Relaxed structures from a DFT study of the reaction H2(g) + F* → H* + HF(g) (exchange with a surface group; the two bonds swap partners) at a surface Si atom on F-covered Si(001)-2×1

They can include metastable forms and reference structures, such as a clean host or a free molecule. Learned potentials proposed many of the starting structures, and made any amorphous part.

A slab (F16H32Si112), relaxed in r2SCAN+rVV10 with the first 64 atoms held:
160
Lattice="15.3748 0 0 0 15.3748 0 0 0 27.5" pbc="T T F"
H 1.922 0.789 6
H 5.766 0.789 6
H 9.609 0.789 6
H 13.453 0.789 6
H 1.922 3.055 6
H 5.766 3.055 6
H 9.609 3.055 6
H 13.453 3.055 6
H 1.922 4.633 6
H 5.766 4.633 6
H 9.609 4.633 6
H 13.453 4.633 6
H 1.922 6.899 6
H 5.766 6.899 6
H 9.609 6.899 6
H 13.453 6.899 6
H 1.922 8.476 6
H 5.766 8.476 6
H 9.609 8.476 6
H 13.453 8.476 6
H 1.922 10.742 6
H 5.766 10.742 6
H 9.609 10.742 6
H 13.453 10.742 6
H 1.922 12.32 6
H 5.766 12.32 6
H 9.609 12.32 6
H 13.453 12.32 6
H 1.922 14.586 6
H 5.766 14.586 6
H 9.609 14.586 6
H 13.453 14.586 6
Si 1.922 1.922 6.968
Si 5.766 1.922 6.968
Si 9.609 1.922 6.968
Si 13.453 1.922 6.968
Si 1.922 5.766 6.968
Si 5.766 5.766 6.968
Si 9.609 5.766 6.968
Si 13.453 5.766 6.968
Si 1.922 9.609 6.968
Si 5.766 9.609 6.968
Si 9.609 9.609 6.968
Si 13.453 9.609 6.968
Si 1.922 13.453 6.968
Si 5.766 13.453 6.968
Si 9.609 13.453 6.968
Si 13.453 13.453 6.968
Si 0 1.922 8.327
Si 3.844 1.922 8.327
Si 7.687 1.922 8.327
Si 11.531 1.922 8.327
Si 0 5.766 8.327
Si 3.844 5.766 8.327
Si 7.687 5.766 8.327
Si 11.531 5.766 8.327
Si 0 9.609 8.327
Si 3.844 9.609 8.327
Si 7.687 9.609 8.327
Si 11.531 9.609 8.327
Si 0 13.453 8.327
Si 3.844 13.453 8.327
Si 7.687 13.453 8.327
Si 11.531 13.453 8.327
Si 3.871 0 9.684
Si 7.66 0 9.684
Si 11.559 0 9.684
Si 15.347 0 9.684
Si 3.871 3.844 9.684
Si 7.66 3.844 9.684
Si 11.559 3.844 9.684
Si 15.347 3.844 9.684
Si 3.871 7.687 9.684
Si 7.66 7.687 9.684
Si 11.559 7.687 9.684
Si 15.347 7.688 9.684
Si 3.871 11.531 9.684
Si 7.66 11.531 9.684
Si 11.559 11.531 9.684
Si 15.347 11.531 9.684
Si 1.922 0 10.972
Si 9.609 0 10.972
Si 1.922 3.844 10.973
Si 9.609 3.844 10.972
Si 1.922 7.687 10.972
Si 9.609 7.687 10.972
Si 1.922 11.531 10.973
Si 9.609 11.531 10.973
Si 5.766 0 11.111
Si 13.453 0 11.11
Si 5.766 3.844 11.11
Si 13.453 3.844 11.111
Si 5.766 7.687 11.111
Si 13.453 7.687 11.111
Si 5.766 11.531 11.111
Si 13.453 11.531 11.11
Si 1.922 1.922 12.3
Si 9.609 1.922 12.3
Si 1.921 5.766 12.3
Si 9.609 5.766 12.299
Si 1.921 9.609 12.3
Si 9.609 9.609 12.3
Si 1.922 13.453 12.3
Si 9.61 13.453 12.3
Si 5.765 1.922 12.502
Si 13.453 1.922 12.502
Si 5.766 5.765 12.503
Si 13.452 5.766 12.503
Si 5.765 9.609 12.503
Si 13.453 9.61 12.502
Si 5.765 13.453 12.502
Si 13.453 13.453 12.502
Si 0.079 1.922 13.77
Si 3.765 1.922 13.77
Si 7.766 1.922 13.77
Si 11.453 1.922 13.77
Si 0.078 5.765 13.771
Si 3.765 5.765 13.77
Si 7.766 5.765 13.77
Si 11.452 5.765 13.77
Si 0.078 9.609 13.77
Si 3.765 9.61 13.771
Si 7.766 9.609 13.77
Si 11.452 9.609 13.77
Si 0.079 13.453 13.77
Si 3.765 13.453 13.77
Si 7.766 13.453 13.77
Si 11.453 13.453 13.77
Si 0.711 0 14.974
Si 3.132 0 14.974
Si 8.399 0 14.974
Si 10.82 0 14.974
Si 0.711 3.843 14.975
Si 3.132 3.844 14.975
Si 8.398 3.843 14.974
Si 10.82 3.843 14.974
Si 0.711 7.687 14.974
Si 3.132 7.687 14.974
Si 8.398 7.687 14.974
Si 10.82 7.687 14.974
Si 0.71 11.531 14.974
Si 3.132 11.531 14.974
Si 8.399 11.531 14.974
Si 10.82 11.531 14.974
F 0.159 0 16.477
F 3.686 0.001 16.477
F 7.845 -0.001 16.476
F 11.374 0.001 16.476
F 0.159 3.843 16.479
F 3.685 3.844 16.478
F 7.847 3.843 16.478
F 11.372 3.844 16.477
F 0.157 7.687 16.476
F 3.685 7.687 16.476
F 7.847 7.687 16.477
F 11.372 7.687 16.478
F 0.159 11.531 16.478
F 3.684 11.532 16.478
F 7.846 11.532 16.477
F 11.374 11.53 16.477

A slab (F16H34Si112), relaxed in r2SCAN+rVV10 with the first 64 atoms held:
162
Lattice="15.3748 0 0 0 15.3748 0 0 0 27.5" pbc="T T F"
H 1.922 0.789 6
H 5.766 0.789 6
H 9.609 0.789 6
H 13.453 0.789 6
H 1.922 3.055 6
H 5.766 3.055 6
H 9.609 3.055 6
H 13.453 3.055 6
H 1.922 4.633 6
H 5.766 4.633 6
H 9.609 4.633 6
H 13.453 4.633 6
H 1.922 6.899 6
H 5.766 6.899 6
H 9.609 6.899 6
H 13.453 6.899 6
H 1.922 8.476 6
H 5.766 8.476 6
H 9.609 8.476 6
H 13.453 8.476 6
H 1.922 10.742 6
H 5.766 10.742 6
H 9.609 10.742 6
H 13.453 10.742 6
H 1.922 12.32 6
H 5.766 12.32 6
H 9.609 12.32 6
H 13.453 12.32 6
H 1.922 14.586 6
H 5.766 14.586 6
H 9.609 14.586 6
H 13.453 14.586 6
Si 1.922 1.922 6.968
Si 5.766 1.922 6.968
Si 9.609 1.922 6.968
Si 13.453 1.922 6.968
Si 1.922 5.766 6.968
Si 5.766 5.766 6.968
Si 9.609 5.766 6.968
Si 13.453 5.766 6.968
Si 1.922 9.609 6.968
Si 5.766 9.609 6.968
Si 9.609 9.609 6.968
Si 13.453 9.609 6.968
Si 1.922 13.453 6.968
Si 5.766 13.453 6.968
Si 9.609 13.453 6.968
Si 13.453 13.453 6.968
Si 0 1.922 8.327
Si 3.844 1.922 8.327
Si 7.687 1.922 8.327
Si 11.531 1.922 8.327
Si 0 5.766 8.327
Si 3.844 5.766 8.327
Si 7.687 5.766 8.327
Si 11.531 5.766 8.327
Si 0 9.609 8.327
Si 3.844 9.609 8.327
Si 7.687 9.609 8.327
Si 11.531 9.609 8.327
Si 0 13.453 8.327
Si 3.844 13.453 8.327
Si 7.687 13.453 8.327
Si 11.531 13.453 8.327
Si 3.871 0 9.684
Si 7.66 0 9.684
Si 11.559 0 9.684
Si 15.347 0 9.684
Si 3.871 3.844 9.684
Si 7.66 3.844 9.684
Si 11.559 3.844 9.684
Si 15.347 3.844 9.684
Si 3.871 7.687 9.684
Si 7.66 7.687 9.684
Si 11.559 7.687 9.684
Si 15.347 7.687 9.684
Si 3.871 11.531 9.684
Si 7.66 11.531 9.684
Si 11.559 11.531 9.684
Si 15.347 11.531 9.684
Si 1.922 0 10.972
Si 9.609 0 10.972
Si 1.922 3.844 10.972
Si 9.609 3.844 10.972
Si 1.922 7.687 10.972
Si 9.609 7.687 10.972
Si 1.922 11.531 10.973
Si 9.609 11.531 10.972
Si 5.766 0 11.111
Si 13.453 0 11.11
Si 5.766 3.844 11.11
Si 13.453 3.844 11.111
Si 5.766 7.687 11.111
Si 13.453 7.687 11.111
Si 5.766 11.531 11.111
Si 13.453 11.531 11.11
Si 1.922 1.922 12.3
Si 9.609 1.922 12.3
Si 1.922 5.766 12.3
Si 9.609 5.766 12.3
Si 1.922 9.609 12.3
Si 9.609 9.609 12.3
Si 1.922 13.453 12.3
Si 9.609 13.453 12.3
Si 5.765 1.922 12.502
Si 13.453 1.922 12.502
Si 5.766 5.765 12.503
Si 13.453 5.766 12.503
Si 5.765 9.609 12.503
Si 13.453 9.609 12.502
Si 5.765 13.453 12.502
Si 13.453 13.453 12.502
Si 0.079 1.922 13.77
Si 3.765 1.922 13.77
Si 7.766 1.922 13.77
Si 11.452 1.922 13.77
Si 0.078 5.765 13.77
Si 3.765 5.765 13.77
Si 7.766 5.765 13.77
Si 11.452 5.766 13.77
Si 0.079 9.609 13.77
Si 3.765 9.61 13.77
Si 7.766 9.609 13.77
Si 11.452 9.609 13.77
Si 0.079 13.453 13.77
Si 3.765 13.453 13.77
Si 7.766 13.453 13.77
Si 11.453 13.453 13.77
Si 0.711 0 14.974
Si 3.132 0 14.974
Si 8.399 0 14.974
Si 10.82 0 14.974
Si 0.711 3.844 14.975
Si 3.132 3.844 14.974
Si 8.398 3.843 14.974
Si 10.82 3.843 14.974
Si 0.711 7.687 14.974
Si 3.132 7.687 14.974
Si 8.398 7.687 14.974
Si 10.82 7.687 14.974
Si 0.71 11.531 14.974
Si 3.132 11.531 14.974
Si 8.399 11.531 14.974
Si 10.82 11.531 14.974
F 0.158 0 16.477
F 3.685 0.001 16.477
F 7.846 -0.001 16.477
F 11.373 0.001 16.476
F 0.159 3.843 16.478
F 3.684 3.844 16.478
F 7.847 3.843 16.478
F 11.372 3.844 16.477
F 0.157 7.687 16.477
F 3.685 7.687 16.477
F 7.847 7.687 16.477
F 11.372 7.688 16.477
F 0.159 11.531 16.478
F 3.684 11.532 16.478
F 7.846 11.532 16.477
F 11.373 11.53 16.477
H 5.403 9.513 21.633
H 6.105 9.75 21.607

A slab (F16H34Si112), relaxed in r2SCAN+rVV10 with the first 64 atoms held:
162
Lattice="15.3748 0 0 0 15.3748 0 0 0 27.5" pbc="T T F"
H 1.922 0.789 6
H 5.766 0.789 6
H 9.609 0.789 6
H 13.453 0.789 6
H 1.922 3.055 6
H 5.766 3.055 6
H 9.609 3.055 6
H 13.453 3.055 6
H 1.922 4.633 6
H 5.766 4.633 6
H 9.609 4.633 6
H 13.453 4.633 6
H 1.922 6.899 6
H 5.766 6.899 6
H 9.609 6.899 6
H 13.453 6.899 6
H 1.922 8.476 6
H 5.766 8.476 6
H 9.609 8.476 6
H 13.453 8.476 6
H 1.922 10.742 6
H 5.766 10.742 6
H 9.609 10.742 6
H 13.453 10.742 6
H 1.922 12.32 6
H 5.766 12.32 6
H 9.609 12.32 6
H 13.453 12.32 6
H 1.922 14.586 6
H 5.766 14.586 6
H 9.609 14.586 6
H 13.453 14.586 6
Si 1.922 1.922 6.968
Si 5.766 1.922 6.968
Si 9.609 1.922 6.968
Si 13.453 1.922 6.968
Si 1.922 5.766 6.968
Si 5.766 5.766 6.968
Si 9.609 5.766 6.968
Si 13.453 5.766 6.968
Si 1.922 9.609 6.968
Si 5.766 9.609 6.968
Si 9.609 9.609 6.968
Si 13.453 9.609 6.968
Si 1.922 13.453 6.968
Si 5.766 13.453 6.968
Si 9.609 13.453 6.968
Si 13.453 13.453 6.968
Si 0 1.922 8.327
Si 3.844 1.922 8.327
Si 7.687 1.922 8.327
Si 11.531 1.922 8.327
Si 0 5.766 8.327
Si 3.844 5.766 8.327
Si 7.687 5.766 8.327
Si 11.531 5.766 8.327
Si 0 9.609 8.327
Si 3.844 9.609 8.327
Si 7.687 9.609 8.327
Si 11.531 9.609 8.327
Si 0 13.453 8.327
Si 3.844 13.453 8.327
Si 7.687 13.453 8.327
Si 11.531 13.453 8.327
Si 3.872 0 9.684
Si 7.659 0 9.684
Si 11.559 0 9.683
Si 15.347 0 9.683
Si 3.872 3.844 9.684
Si 7.659 3.844 9.684
Si 11.559 3.843 9.683
Si 15.347 3.843 9.683
Si 3.872 7.688 9.685
Si 7.659 7.688 9.685
Si 11.558 7.688 9.684
Si 15.348 7.688 9.684
Si 3.872 11.53 9.685
Si 7.659 11.531 9.685
Si 11.558 11.531 9.684
Si 15.348 11.531 9.684
Si 1.922 0 10.971
Si 9.61 0.001 10.971
Si 1.922 3.843 10.971
Si 9.609 3.843 10.971
Si 1.923 7.689 10.973
Si 9.608 7.689 10.973
Si 1.923 11.529 10.973
Si 9.608 11.529 10.973
Si 5.766 0 11.111
Si 13.453 0.001 11.108
Si 5.766 3.844 11.111
Si 13.453 3.843 11.109
Si 5.766 7.691 11.114
Si 13.453 7.687 11.109
Si 5.765 11.528 11.114
Si 13.453 11.532 11.108
Si 1.922 1.922 12.299
Si 9.609 1.922 12.299
Si 1.921 5.765 12.298
Si 9.61 5.765 12.298
Si 1.927 9.609 12.305
Si 9.604 9.609 12.305
Si 1.921 13.453 12.298
Si 9.61 13.454 12.297
Si 5.765 1.922 12.503
Si 13.453 1.922 12.502
Si 5.766 5.766 12.502
Si 13.453 5.764 12.499
Si 5.766 9.609 12.515
Si 13.453 9.609 12.499
Si 5.766 13.452 12.502
Si 13.453 13.454 12.499
Si 0.079 1.922 13.769
Si 3.764 1.922 13.77
Si 7.766 1.922 13.77
Si 11.453 1.922 13.769
Si 0.077 5.764 13.767
Si 3.763 5.765 13.767
Si 7.768 5.765 13.767
Si 11.454 5.764 13.767
Si 0.077 9.609 13.767
Si 3.764 9.609 13.786
Si 7.766 9.609 13.786
Si 11.454 9.609 13.767
Si 0.077 13.454 13.767
Si 3.763 13.454 13.767
Si 7.768 13.454 13.767
Si 11.454 13.455 13.767
Si 0.711 0 14.973
Si 3.131 0 14.973
Si 8.399 0 14.973
Si 10.821 0 14.973
Si 0.71 3.844 14.973
Si 3.132 3.844 14.973
Si 8.399 3.844 14.973
Si 10.821 3.844 14.973
Si 0.704 7.686 14.971
Si 3.123 7.681 14.976
Si 8.408 7.681 14.976
Si 10.827 7.687 14.971
Si 0.703 11.532 14.971
Si 3.123 11.538 14.976
Si 8.408 11.538 14.976
Si 10.828 11.532 14.971
F 0.158 -0.001 16.476
F 3.684 -0.001 16.476
F 11.374 0 16.475
F 0.159 3.844 16.477
F 3.684 3.845 16.476
F 7.848 3.845 16.476
F 11.372 3.845 16.476
F 0.149 7.685 16.473
F 3.658 7.653 16.486
F 7.874 7.653 16.486
F 11.38 7.686 16.474
F 0.151 11.533 16.474
F 11.382 11.532 16.473
F 3.656 11.566 16.487
F 7.874 11.566 16.487
F 7.846 15.373 16.476
H 5.782 9.241 16.628
H 5.749 9.983 16.599

A slab (F16H34Si112), relaxed in r2SCAN+rVV10 with the first 64 atoms held:
162
Lattice="15.3748 0 0 0 15.3748 0 0 0 27.5" pbc="T T F"
H 1.922 0.789 6
H 5.766 0.789 6
H 9.609 0.789 6
H 13.453 0.789 6
H 1.922 3.055 6
H 5.766 3.055 6
H 9.609 3.055 6
H 13.453 3.055 6
H 1.922 4.633 6
H 5.766 4.633 6
H 9.609 4.633 6
H 13.453 4.633 6
H 1.922 6.899 6
H 5.766 6.899 6
H 9.609 6.899 6
H 13.453 6.899 6
H 1.922 8.476 6
H 5.766 8.476 6
H 9.609 8.476 6
H 13.453 8.476 6
H 1.922 10.742 6
H 5.766 10.742 6
H 9.609 10.742 6
H 13.453 10.742 6
H 1.922 12.32 6
H 5.766 12.32 6
H 9.609 12.32 6
H 13.453 12.32 6
H 1.922 14.586 6
H 5.766 14.586 6
H 9.609 14.586 6
H 13.453 14.586 6
Si 1.922 1.922 6.968
Si 5.766 1.922 6.968
Si 9.609 1.922 6.968
Si 13.453 1.922 6.968
Si 1.922 5.766 6.968
Si 5.766 5.766 6.968
Si 9.609 5.766 6.968
Si 13.453 5.766 6.968
Si 1.922 9.609 6.968
Si 5.766 9.609 6.968
Si 9.609 9.609 6.968
Si 13.453 9.609 6.968
Si 1.922 13.453 6.968
Si 5.766 13.453 6.968
Si 9.609 13.453 6.968
Si 13.453 13.453 6.968
Si 0 1.922 8.327
Si 3.844 1.922 8.327
Si 7.687 1.922 8.327
Si 11.531 1.922 8.327
Si 0 5.766 8.327
Si 3.844 5.766 8.327
Si 7.687 5.766 8.327
Si 11.531 5.766 8.327
Si 0 9.609 8.327
Si 3.844 9.609 8.327
Si 7.687 9.609 8.327
Si 11.531 9.609 8.327
Si 0 13.453 8.327
Si 3.844 13.453 8.327
Si 7.687 13.453 8.327
Si 11.531 13.453 8.327
Si 3.871 0 9.684
Si 7.659 0 9.683
Si 11.559 0 9.683
Si 15.347 0 9.684
Si 3.871 3.844 9.684
Si 7.659 3.843 9.683
Si 11.559 3.843 9.683
Si 15.347 3.844 9.684
Si 3.872 7.688 9.685
Si 7.66 7.688 9.684
Si 11.559 7.688 9.684
Si 15.347 7.688 9.685
Si 3.872 11.531 9.685
Si 7.66 11.531 9.684
Si 11.559 11.53 9.684
Si 15.347 11.531 9.685
Si 1.922 0 10.972
Si 9.609 0.001 10.97
Si 1.922 3.844 10.972
Si 9.609 3.842 10.97
Si 1.922 7.687 10.972
Si 9.609 7.689 10.973
Si 1.922 11.531 10.972
Si 9.609 11.529 10.973
Si 5.765 0 11.11
Si 13.453 0 11.11
Si 5.765 3.844 11.11
Si 13.453 3.844 11.11
Si 5.766 7.688 11.112
Si 13.452 7.688 11.112
Si 5.766 11.53 11.112
Si 13.452 11.53 11.112
Si 1.922 1.922 12.3
Si 9.609 1.922 12.3
Si 1.922 5.766 12.3
Si 9.609 5.764 12.295
Si 1.922 9.609 12.3
Si 9.609 9.609 12.306
Si 1.922 13.453 12.3
Si 9.609 13.454 12.295
Si 5.765 1.922 12.502
Si 13.453 1.922 12.502
Si 5.765 5.766 12.502
Si 13.453 5.766 12.502
Si 5.769 9.609 12.507
Si 13.45 9.609 12.507
Si 5.766 13.453 12.502
Si 13.453 13.453 12.502
Si 0.079 1.922 13.77
Si 3.765 1.922 13.77
Si 7.766 1.922 13.77
Si 11.452 1.922 13.77
Si 0.078 5.765 13.771
Si 3.765 5.766 13.771
Si 7.768 5.764 13.765
Si 11.45 5.765 13.765
Si 0.078 9.609 13.771
Si 3.765 9.609 13.771
Si 7.768 9.609 13.78
Si 11.45 9.609 13.779
Si 0.078 13.453 13.77
Si 3.765 13.453 13.77
Si 7.768 13.453 13.765
Si 11.45 13.454 13.765
Si 0.711 0 14.974
Si 3.133 0 14.974
Si 8.399 -0.001 14.972
Si 10.82 -0.001 14.972
Si 0.711 3.844 14.974
Si 3.133 3.844 14.974
Si 8.399 3.844 14.972
Si 10.82 3.844 14.972
Si 0.711 7.687 14.975
Si 3.132 7.688 14.975
Si 8.396 7.681 14.98
Si 10.822 7.681 14.979
Si 0.711 11.531 14.974
Si 3.132 11.531 14.974
Si 8.396 11.537 14.98
Si 10.821 11.537 14.979
F 0.16 0 16.478
F 3.684 0.001 16.478
F 0.16 3.843 16.478
F 3.684 3.844 16.478
F 7.846 3.847 16.475
F 11.373 3.847 16.475
F 0.159 7.687 16.478
F 3.684 7.688 16.478
F 7.813 7.657 16.472
F 11.404 7.658 16.471
F 0.159 11.53 16.478
F 3.684 11.531 16.478
F 7.813 11.561 16.471
F 11.403 11.56 16.472
F 7.846 15.371 16.475
F 11.372 15.372 16.476
H 9.226 9.601 17.691
H 9.968 9.632 17.663

A slab (F15H33Si112), relaxed in r2SCAN+rVV10 with the first 64 atoms held:
160
Lattice="15.3748 0 0 0 15.3748 0 0 0 27.5" pbc="T T F"
H 1.922 0.789 6
H 5.766 0.789 6
H 9.609 0.789 6
H 13.453 0.789 6
H 1.922 3.055 6
H 5.766 3.055 6
H 9.609 3.055 6
H 13.453 3.055 6
H 1.922 4.633 6
H 5.766 4.633 6
H 9.609 4.633 6
H 13.453 4.633 6
H 1.922 6.899 6
H 5.766 6.899 6
H 9.609 6.899 6
H 13.453 6.899 6
H 1.922 8.476 6
H 5.766 8.476 6
H 9.609 8.476 6
H 13.453 8.476 6
H 1.922 10.742 6
H 5.766 10.742 6
H 9.609 10.742 6
H 13.453 10.742 6
H 1.922 12.32 6
H 5.766 12.32 6
H 9.609 12.32 6
H 13.453 12.32 6
H 1.922 14.586 6
H 5.766 14.586 6
H 9.609 14.586 6
H 13.453 14.586 6
Si 1.922 1.922 6.968
Si 5.766 1.922 6.968
Si 9.609 1.922 6.968
Si 13.453 1.922 6.968
Si 1.922 5.766 6.968
Si 5.766 5.766 6.968
Si 9.609 5.766 6.968
Si 13.453 5.766 6.968
Si 1.922 9.609 6.968
Si 5.766 9.609 6.968
Si 9.609 9.609 6.968
Si 13.453 9.609 6.968
Si 1.922 13.453 6.968
Si 5.766 13.453 6.968
Si 9.609 13.453 6.968
Si 13.453 13.453 6.968
Si 0 1.922 8.327
Si 3.844 1.922 8.327
Si 7.687 1.922 8.327
Si 11.531 1.922 8.327
Si 0 5.766 8.327
Si 3.844 5.766 8.327
Si 7.687 5.766 8.327
Si 11.531 5.766 8.327
Si 0 9.609 8.327
Si 3.844 9.609 8.327
Si 7.687 9.609 8.327
Si 11.531 9.609 8.327
Si 0 13.453 8.327
Si 3.844 13.453 8.327
Si 7.687 13.453 8.327
Si 11.531 13.453 8.327
Si 3.871 0 9.684
Si 7.66 0 9.684
Si 11.558 0 9.684
Si 15.346 0 9.684
Si 3.873 3.844 9.685
Si 7.66 3.843 9.683
Si 11.56 3.843 9.682
Si 15.346 3.844 9.685
Si 3.872 7.687 9.684
Si 7.66 7.687 9.684
Si 11.558 7.687 9.684
Si 15.346 7.687 9.684
Si 3.873 11.53 9.685
Si 7.66 11.532 9.683
Si 11.56 11.532 9.683
Si 15.346 11.531 9.685
Si 1.921 0 10.972
Si 9.609 0 10.973
Si 1.922 3.844 10.972
Si 9.611 3.841 10.967
Si 1.921 7.687 10.972
Si 9.609 7.687 10.973
Si 1.922 11.531 10.972
Si 9.611 11.534 10.967
Si 5.765 0 11.11
Si 13.452 0 11.111
Si 5.768 3.846 11.113
Si 13.452 3.845 11.112
Si 5.766 7.687 11.111
Si 13.451 7.687 11.111
Si 5.768 11.529 11.113
Si 13.452 11.53 11.112
Si 1.921 1.922 12.299
Si 9.608 1.922 12.3
Si 1.92 5.766 12.3
Si 9.605 5.759 12.293
Si 1.92 9.609 12.299
Si 9.605 9.616 12.293
Si 1.921 13.453 12.3
Si 9.609 13.452 12.3
Si 5.765 1.922 12.502
Si 13.452 1.922 12.503
Si 5.771 5.768 12.507
Si 13.447 5.768 12.506
Si 5.771 9.606 12.507
Si 13.447 9.607 12.506
Si 5.765 13.453 12.502
Si 13.452 13.453 12.503
Si 0.078 1.922 13.77
Si 3.764 1.922 13.769
Si 7.765 1.923 13.77
Si 11.451 1.922 13.77
Si 0.076 5.766 13.771
Si 3.766 5.766 13.769
Si 7.776 5.774 13.772
Si 11.441 5.766 13.769
Si 0.076 9.608 13.771
Si 3.765 9.609 13.767
Si 7.776 9.601 13.772
Si 11.441 9.609 13.769
Si 0.078 13.452 13.771
Si 3.765 13.453 13.77
Si 7.765 13.452 13.77
Si 11.451 13.452 13.771
Si 0.711 0 14.974
Si 3.132 0 14.973
Si 8.398 0 14.973
Si 10.819 0 14.973
Si 0.71 3.844 14.973
Si 3.132 3.844 14.972
Si 8.395 3.847 14.972
Si 10.816 3.843 14.973
Si 0.711 7.687 14.975
Si 3.132 7.688 14.971
Si 8.386 7.687 15.002
Si 10.8 7.688 14.976
Si 0.711 11.53 14.974
Si 3.133 11.53 14.973
Si 8.394 11.528 14.972
Si 10.815 11.531 14.973
H 7.871 7.687 16.398
F 0.16 0 16.477
F 3.684 0.001 16.477
F 7.847 0 16.477
F 11.37 0.001 16.477
F 0.16 3.843 16.478
F 3.684 3.846 16.476
F 11.367 3.846 16.478
F 7.844 3.853 16.478
F 0.161 7.687 16.479
F 3.691 7.689 16.473
F 11.381 7.688 16.47
F 0.161 11.53 16.478
F 3.685 11.527 16.476
F 7.844 11.522 16.478
F 11.366 11.528 16.478
